Relaxed structures: Zn2HgAsI3

Biaxial strain was applied to Zn2HgAsI3 in the (010) plane. Positive strain is tensile. Indices refer to the conventional cell of the ordered crystal (Pm). The atoms and the rest of the lattice relaxed, so that the only stress is the imposed one.

Zn2HgAsI3 (Pm), relaxed in HSE06 (our DFT code):
{"group": "Pm", "cell": {"a": 7.226, "b": 4.481, "c": 7.706, "beta": 90.5}, "sites": [["As", "1b", 0.0919, 0.5, 0.8768], ["Hg", "1a", 0.0044, 0, 0.9978], ["I", "1a", 0.0571, 0, 0.4106], ["I", "1a", 0.5617, 0, 0.0343], ["I", "1b", 0.582, 0.5, 0.5539], ["Zn", "1b", 0.4273, 0.5, 0.8626], ["Zn", "1b", 0.9457, 0.5, 0.5944]]}

Zn2HgAsI3 (Pm), relaxed in LDA (CP2K):
{"group": "Pm", "cell": {"a": 6.977, "b": 4.374, "c": 7.394, "beta": 90.41}, "sites": [["As", "1b", 0.0897, 0.5, 0.8769], ["Hg", "1a", 0.9909, 0, 0.008], ["I", "1a", 0.0778, 0, 0.4087], ["I", "1a", 0.5586, 0, 0.047], ["I", "1b", 0.5775, 0.5, 0.5399], ["Zn", "1b", 0.4295, 0.5, 0.8624], ["Zn", "1b", 0.9462, 0.5, 0.5877]]}

Zn2HgAsI3 (Pm), +0.8% biaxial strain in the (010) plane, relaxed in HSE06 (our DFT code):
{"group": "Pm", "cell": {"a": 7.283, "b": 4.47, "c": 7.766, "beta": 90.53}, "sites": [["As", "1b", 0.0933, 0.5, 0.8752], ["Hg", "1a", 0.0056, 0, 0.9964], ["I", "1a", 0.0532, 0, 0.4103], ["I", "1a", 0.5622, 0, 0.033], ["I", "1b", 0.5835, 0.5, 0.5575], ["Zn", "1b", 0.4271, 0.5, 0.8629], ["Zn", "1b", 0.9453, 0.5, 0.5953]]}

Zn2HgAsI3 (Pm), +0.8% biaxial strain in the (010) plane, relaxed in PBEsol (our DFT code):
{"group": "Pm", "cell": {"a": 7.12, "b": 4.404, "c": 7.559, "beta": 90.66}, "sites": [["As", "1b", 0.0927, 0.5, 0.8762], ["Hg", "1a", 0.9976, 0, 0.0045], ["I", "1a", 0.0629, 0, 0.4085], ["I", "1a", 0.563, 0, 0.0387], ["I", "1b", 0.58, 0.5, 0.5485], ["Zn", "1b", 0.4292, 0.5, 0.862], ["Zn", "1b", 0.9447, 0.5, 0.5922]]}

Zn2HgAsI3 (Pm), +0.8% biaxial strain in the (010) plane, relaxed in r2SCAN (our DFT code):
{"group": "Pm", "cell": {"a": 7.217, "b": 4.459, "c": 7.677, "beta": 90.57}, "sites": [["As", "1b", 0.093, 0.5, 0.8743], ["Hg", "1a", 0.004, 0, 0.9958], ["I", "1a", 0.0593, 0, 0.411], ["I", "1a", 0.5597, 0, 0.0376], ["I", "1b", 0.5819, 0.5, 0.5546], ["Zn", "1b", 0.427, 0.5, 0.8636], ["Zn", "1b", 0.9453, 0.5, 0.5937]]}

Zn2HgAsI3 (Pm), +1.6% biaxial strain in the (010) plane, relaxed in HSE06 (our DFT code):
{"group": "Pm", "cell": {"a": 7.341, "b": 4.461, "c": 7.827, "beta": 90.53}, "sites": [["As", "1b", 0.0946, 0.5, 0.8735], ["Hg", "1a", 0.0067, 0, 0.9945], ["I", "1a", 0.0494, 0, 0.4102], ["I", "1a", 0.5622, 0, 0.0318], ["I", "1b", 0.5851, 0.5, 0.5613], ["Zn", "1b", 0.4268, 0.5, 0.8632], ["Zn", "1b", 0.9452, 0.5, 0.5962]]}

Zn2HgAsI3 (Pm), +1.6% biaxial strain in the (010) plane, relaxed in PBEsol (our DFT code):
{"group": "Pm", "cell": {"a": 7.177, "b": 4.39, "c": 7.619, "beta": 90.66}, "sites": [["As", "1b", 0.0942, 0.5, 0.8744], ["Hg", "1a", 0.9977, 0, 0.0031], ["I", "1a", 0.0586, 0, 0.407], ["I", "1a", 0.5641, 0, 0.0377], ["I", "1b", 0.5818, 0.5, 0.5527], ["Zn", "1b", 0.4289, 0.5, 0.8626], ["Zn", "1b", 0.9448, 0.5, 0.593]]}

Zn2HgAsI3 (Pm), +1.6% biaxial strain in the (010) plane, relaxed in r2SCAN (our DFT code):
{"group": "Pm", "cell": {"a": 7.274, "b": 4.447, "c": 7.738, "beta": 90.57}, "sites": [["As", "1b", 0.0943, 0.5, 0.8725], ["Hg", "1a", 0.0049, 0, 0.9945], ["I", "1a", 0.0556, 0, 0.4104], ["I", "1a", 0.56, 0, 0.0364], ["I", "1b", 0.5835, 0.5, 0.5583], ["Zn", "1b", 0.4267, 0.5, 0.8639], ["Zn", "1b", 0.9451, 0.5, 0.5946]]}

Zn2HgAsI3 (Pm), +2.4% biaxial strain in the (010) plane, relaxed in HSE06 (our DFT code):
{"group": "Pm", "cell": {"a": 7.399, "b": 4.453, "c": 7.889, "beta": 90.53}, "sites": [["As", "1b", 0.0959, 0.5, 0.8719], ["Hg", "1a", 0.0084, 0, 0.9926], ["I", "1a", 0.0457, 0, 0.4106], ["I", "1a", 0.562, 0, 0.0303], ["I", "1b", 0.5867, 0.5, 0.5647], ["Zn", "1b", 0.4266, 0.5, 0.8632], ["Zn", "1b", 0.9449, 0.5, 0.5972]]}

Zn2HgAsI3 (Pm), +2.4% biaxial strain in the (010) plane, relaxed in PBEsol (our DFT code):
{"group": "Pm", "cell": {"a": 7.233, "b": 4.377, "c": 7.679, "beta": 90.66}, "sites": [["As", "1b", 0.0956, 0.5, 0.8728], ["Hg", "1a", 0.9981, 0, 0.0018], ["I", "1a", 0.0541, 0, 0.4058], ["I", "1a", 0.5651, 0, 0.0364], ["I", "1b", 0.5836, 0.5, 0.5567], ["Zn", "1b", 0.4287, 0.5, 0.863], ["Zn", "1b", 0.9449, 0.5, 0.594]]}

Zn2HgAsI3 (Pm), +2.4% biaxial strain in the (010) plane, relaxed in r2SCAN (our DFT code):
{"group": "Pm", "cell": {"a": 7.332, "b": 4.437, "c": 7.799, "beta": 90.57}, "sites": [["As", "1b", 0.0956, 0.5, 0.8709], ["Hg", "1a", 0.006, 0, 0.9929], ["I", "1a", 0.0519, 0, 0.4101], ["I", "1a", 0.5601, 0, 0.0351], ["I", "1b", 0.5851, 0.5, 0.5619], ["Zn", "1b", 0.4264, 0.5, 0.864], ["Zn", "1b", 0.9449, 0.5, 0.5956]]}

Zn2HgAsI3 (Pm), +2.4% biaxial strain in the (010) plane, relaxed in LDA (CP2K):
{"group": "Pm", "cell": {"a": 7.145, "b": 4.322, "c": 7.571, "beta": 90.43}, "sites": [["As", "1b", 0.0941, 0.5, 0.8714], ["Hg", "1a", 0.99, 0, 0.0042], ["I", "1a", 0.0656, 0, 0.403], ["I", "1a", 0.5623, 0, 0.0449], ["I", "1b", 0.5828, 0.5, 0.5526], ["Zn", "1b", 0.4286, 0.5, 0.8643], ["Zn", "1b", 0.9467, 0.5, 0.5902]]}

Zn2HgAsI3 (Pm), +2.4% biaxial strain in the (010) plane, other dimensions held, relaxed in HSE06 (our DFT code):
{"group": "Pm", "cell": {"a": 7.399, "b": 4.481, "c": 7.889, "beta": 90.53}, "sites": [["As", "1b", 0.0956, 0.5, 0.8728], ["Hg", "1a", 0.0101, 0, 0.9915], ["I", "1a", 0.045, 0, 0.4124], ["I", "1a", 0.5615, 0, 0.0287], ["I", "1b", 0.5866, 0.5, 0.5645], ["Zn", "1b", 0.4265, 0.5, 0.863], ["Zn", "1b", 0.9448, 0.5, 0.5978]]}

Zn2HgAsI3 (Pm), +2.4% biaxial strain in the (010) plane, other dimensions held, relaxed in PBEsol (our DFT code):
{"group": "Pm", "cell": {"a": 7.233, "b": 4.42, "c": 7.679, "beta": 90.66}, "sites": [["As", "1b", 0.0952, 0.5, 0.8745], ["Hg", "1a", 0.0007, 0, 0.0005], ["I", "1a", 0.0524, 0, 0.408], ["I", "1a", 0.5648, 0, 0.0334], ["I", "1b", 0.5835, 0.5, 0.5564], ["Zn", "1b", 0.4286, 0.5, 0.8626], ["Zn", "1b", 0.9448, 0.5, 0.5951]]}

Zn2HgAsI3 (Pm), +2.4% biaxial strain in the (010) plane, other dimensions held, relaxed in r2SCAN (our DFT code):
{"group": "Pm", "cell": {"a": 7.332, "b": 4.473, "c": 7.799, "beta": 90.57}, "sites": [["As", "1b", 0.0952, 0.5, 0.8722], ["Hg", "1a", 0.0084, 0, 0.9917], ["I", "1a", 0.0509, 0, 0.4125], ["I", "1a", 0.5596, 0, 0.0327], ["I", "1b", 0.585, 0.5, 0.5614], ["Zn", "1b", 0.4263, 0.5, 0.8635], ["Zn", "1b", 0.9447, 0.5, 0.5965]]}
